Relaxed crystal structures

CaLa2IrO6 (C2/m), relaxed in r2SCAN:
{"group": "C2/m", "cell": {"a": 9.947, "b": 5.7, "c": 5.873, "beta": 124.46}, "sites": [["Ca", "2a", 0, 0, 0], ["La", "4i", 0.2441, 0, 0.7245], ["Ir", "2d", 0, 0.5, 0.5], ["O", "4i", 0.271, 0, 0.1592], ["O", "8j", 0.0678, 0.2603, 0.3313]]}

CaLa2IrO6 (P21/c), relaxed in r2SCAN:
{"group": "P2_1/n", "cell": {"a": 5.691, "b": 5.952, "c": 8.113, "beta": 90.4}, "sites": [["Ca", "2c", 0, 0.5, 0], ["Ir", "2b", 0.5, 0, 0], ["La", "4e", 0.9798, 0.0597, 0.2486], ["O", "4e", 0.1089, 0.4628, 0.2677], ["O", "4e", 0.6771, 0.2821, 0.059], ["O", "4e", 0.2074, 0.1895, 0.9437]]}

CaLa2IrO6 (Pc), relaxed in r2SCAN:
{"group": "Pn", "cell": {"a": 5.685, "b": 6.079, "c": 8.255, "beta": 90.31}, "sites": [["La", "2a", 0, 0.2632, 0], ["Ir", "2a", 0.4998, 0.7589, -0.0047], ["La", "2a", 0.9771, 0.8089, 0.2408], ["Ca", "2a", 0.0166, 0.7014, 0.7652], ["O", "2a", 0.1235, 0.1855, 0.2715], ["O", "2a", 0.8821, 0.3119, 0.7204], ["O", "2a", 0.6657, 0.0365, 0.0688], ["O", "2a", 0.3321, 0.4861, 0.9167], ["O", "2a", 0.2049, 0.9423, 0.9436], ["O", "2a", 0.7987, 0.5831, 0.04]]}

CaLa2IrO6 (R-3), relaxed in r2SCAN:
{"group": "R-3", "cell": {"a": 5.931, "c": 13.557}, "sites": [["Ca", "3a", 0, 0, 0], ["La", "6c", 0, 0, 0.2626], ["Ir", "3b", 0, 0, 0.5], ["O", "18f", 0.0301, 0.4154, 0.2499]]}

CaLa2IrO6 (C2/c), relaxed in r2SCAN:
{"group": "C2/c", "cell": {"a": 10.224, "b": 8.291, "c": 6.916, "beta": 91.26}, "sites": [["Ir", "4c", 0.25, 0.25, 0], ["Ca", "4e", 0, 0.5892, 0.25], ["La", "8f", 0.1533, 0.9088, 0.8973], ["O", "8f", 0.8544, 0.5446, -0.0148], ["O", "8f", 0.9222, 0.8599, 0.9266], ["O", "8f", 0.819, 0.7874, 0.2752]]}

CaLa2IrO6 (P21/m), relaxed in r2SCAN:
{"group": "P2_1/m", "cell": {"a": 5.645, "b": 6.221, "c": 8.541, "beta": 94.66}, "sites": [["Ca", "2e", 0.496, 0.25, 0.0297], ["La", "2e", 0.485, 0.25, 0.6401], ["La", "2e", 0.9519, 0.25, 0.3641], ["Ir", "2a", 0, 0, 0], ["O", "2e", 0.1422, 0.25, 0.1228], ["O", "2e", 0.8319, 0.25, 0.8864], ["O", "4f", 0.2528, 0.0027, 0.4805], ["O", "4f", 0.2735, 0.0083, 0.8517]]}

CaLa2IrO6 (P2/c), relaxed in r2SCAN:
{"group": "P2/c", "cell": {"a": 8.794, "b": 6.24, "c": 5.751, "beta": 103.02}, "sites": [["Ir", "2f", 0.5, 0.1144, 0.25], ["Ca", "2f", 0.5, 0.6281, 0.25], ["La", "4g", 0.8636, 0.2477, 0.4506], ["O", "2e", 0, 0.0125, 0.25], ["O", "2e", 0, 0.5089, 0.25], ["O", "4g", 0.6255, 0.0996, 0.6026], ["O", "4g", 0.6331, 0.6555, 0.6488]]}

CaLa2IrO6 (P-1), relaxed in r2SCAN:
{"group": "P-1", "cell": {"a": 9.141, "b": 6.183, "c": 5.703, "alpha": 93.44, "beta": 98.99, "gamma": 108.03}, "sites": [["Ir", "2i", 0.5041, 0.1186, 0.259], ["Ca", "2i", 0.4774, 0.607, 0.2359], ["La", "2i", 0.8581, 0.1806, 0.9607], ["La", "2i", 0.8641, 0.6837, 0.4598], ["O", "2i", -0.0122, -0.0161, 0.2441], ["O", "2i", 0.0145, 0.494, 0.2508], ["O", "2i", 0.6287, 0.1536, 0.6049], ["O", "2i", 0.6169, 0.9377, 0.0921], ["O", "2i", 0.6346, 0.7205, 0.6172], ["O", "2i", 0.6459, 0.4043, 0.1576]]}

CaLa2IrO6 (P21/m), relaxed in r2SCAN:
{"group": "P2_1/m", "cell": {"a": 6.519, "b": 6.307, "c": 8.368, "beta": 121.58}, "sites": [["Ir", "2c", 0, 0, 0.5], ["La", "2e", 0.0511, 0.25, 0.1477], ["La", "2e", 0.4481, 0.75, 0.3508], ["Ca", "2e", 0.465, 0.25, 0.0111], ["O", "4f", 0.2815, -0.0161, 0.0682], ["O", "4f", 0.2378, 0.0117, 0.4152], ["O", "2e", 0.8293, 0.25, 0.3255], ["O", "2e", 0.8233, 0.75, 0.3285]]}

CaLa2IrO6 (C2/m), relaxed in r2SCAN:
{"group": "C2/m", "cell": {"a": 12.931, "b": 6.31, "c": 7.514, "beta": 106.64}, "sites": [["Ir", "4h", 0, 0.2557, 0.5], ["La", "4i", 0.2111, 0, 0.8553], ["La", "4i", 0.2962, 0.5, 0.6442], ["Ca", "2a", 0, 0, 0], ["Ca", "2b", 0, 0.5, 0], ["O", "8j", 0.3576, 0.2619, 0.9319], ["O", "8j", 0.1629, 0.2353, 0.5875], ["O", "4i", 0, 0, 0.6793], ["O", "4i", -0.0026, 0.5, 0.6643]]}

CaLa2IrO6 (P-1), relaxed in r2SCAN:
{"group": "P-1", "cell": {"a": 5.689, "b": 5.964, "c": 8.112, "alpha": 90.08, "beta": 90.93, "gamma": 88.83}, "sites": [["Ca", "1c", 0, 0.5, 0], ["Ca", "1f", 0.5, 0, 0.5], ["Ir", "1d", 0.5, 0, 0], ["Ir", "1g", 0, 0.5, 0.5], ["La", "2i", 0.9775, 0.0626, 0.2503], ["La", "2i", 0.5165, 0.5572, 0.2501], ["O", "2i", 0.11, 0.4582, 0.2683], ["O", "2i", 0.3886, 0.9627, 0.2311], ["O", "2i", 0.6826, 0.2879, 0.0602], ["O", "2i", 0.2131, 0.1857, 0.9451], ["O", "2i", 0.8219, 0.7821, 0.4376], ["O", "2i", 0.2905, 0.6908, 0.5537]]}

CaLa2PtO6 (P21/c), no spin, relaxed in r2SCAN:
{"group": "P2_1/n", "cell": {"a": 5.689, "b": 5.939, "c": 8.165, "beta": 90.51}, "sites": [["Ca", "2c", 0, 0.5, 0], ["Pt", "2b", 0.5, 0, 0], ["La", "4e", 0.9831, 0.0573, 0.2491], ["O", "4e", 0.1088, 0.4583, 0.2663], ["O", "4e", 0.6803, 0.2846, 0.0605], ["O", "4e", 0.2113, 0.1871, 0.9468]]}

CaLa2PtO6 (P21/m), no spin, relaxed in r2SCAN:
{"group": "P2_1/m", "cell": {"a": 6.546, "b": 6.276, "c": 8.404, "beta": 121.59}, "sites": [["Pt", "2c", 0, 0, 0.5], ["La", "2e", 0.0516, 0.25, 0.1466], ["La", "2e", 0.4465, 0.75, 0.3503], ["Ca", "2e", 0.4646, 0.25, 0.011], ["O", "4f", 0.2815, -0.0161, 0.0682], ["O", "4f", 0.2383, 0.0124, 0.4152], ["O", "2e", 0.8253, 0.25, 0.3218], ["O", "2e", 0.8204, 0.75, 0.3241]]}

CaLa2IrO6 (P21/c), relaxed in r2SCAN+rVV10:
{"group": "P2_1/n", "cell": {"a": 5.671, "b": 5.935, "c": 8.082, "beta": 90.39}, "sites": [["Ca", "2c", 0, 0.5, 0], ["Ir", "2b", 0.5, 0, 0], ["La", "4e", 0.9801, 0.0602, 0.2486], ["O", "4e", 0.1083, 0.4641, 0.267], ["O", "4e", 0.6771, 0.2827, 0.0583], ["O", "4e", 0.2065, 0.1892, 0.9448]]}

CaLa2IrO6 (P21/m), relaxed in r2SCAN+rVV10:
{"group": "P2_1/m", "cell": {"a": 6.498, "b": 6.293, "c": 8.333, "beta": 121.64}, "sites": [["Ir", "2c", 0, 0, 0.5], ["La", "2e", 0.0519, 0.25, 0.1472], ["La", "2e", 0.4482, 0.75, 0.3508], ["Ca", "2e", 0.4662, 0.25, 0.0114], ["O", "4f", 0.2817, -0.016, 0.0681], ["O", "4f", 0.2379, 0.0115, 0.4149], ["O", "2e", 0.8281, 0.25, 0.325], ["O", "2e", 0.8233, 0.75, 0.3275]]}
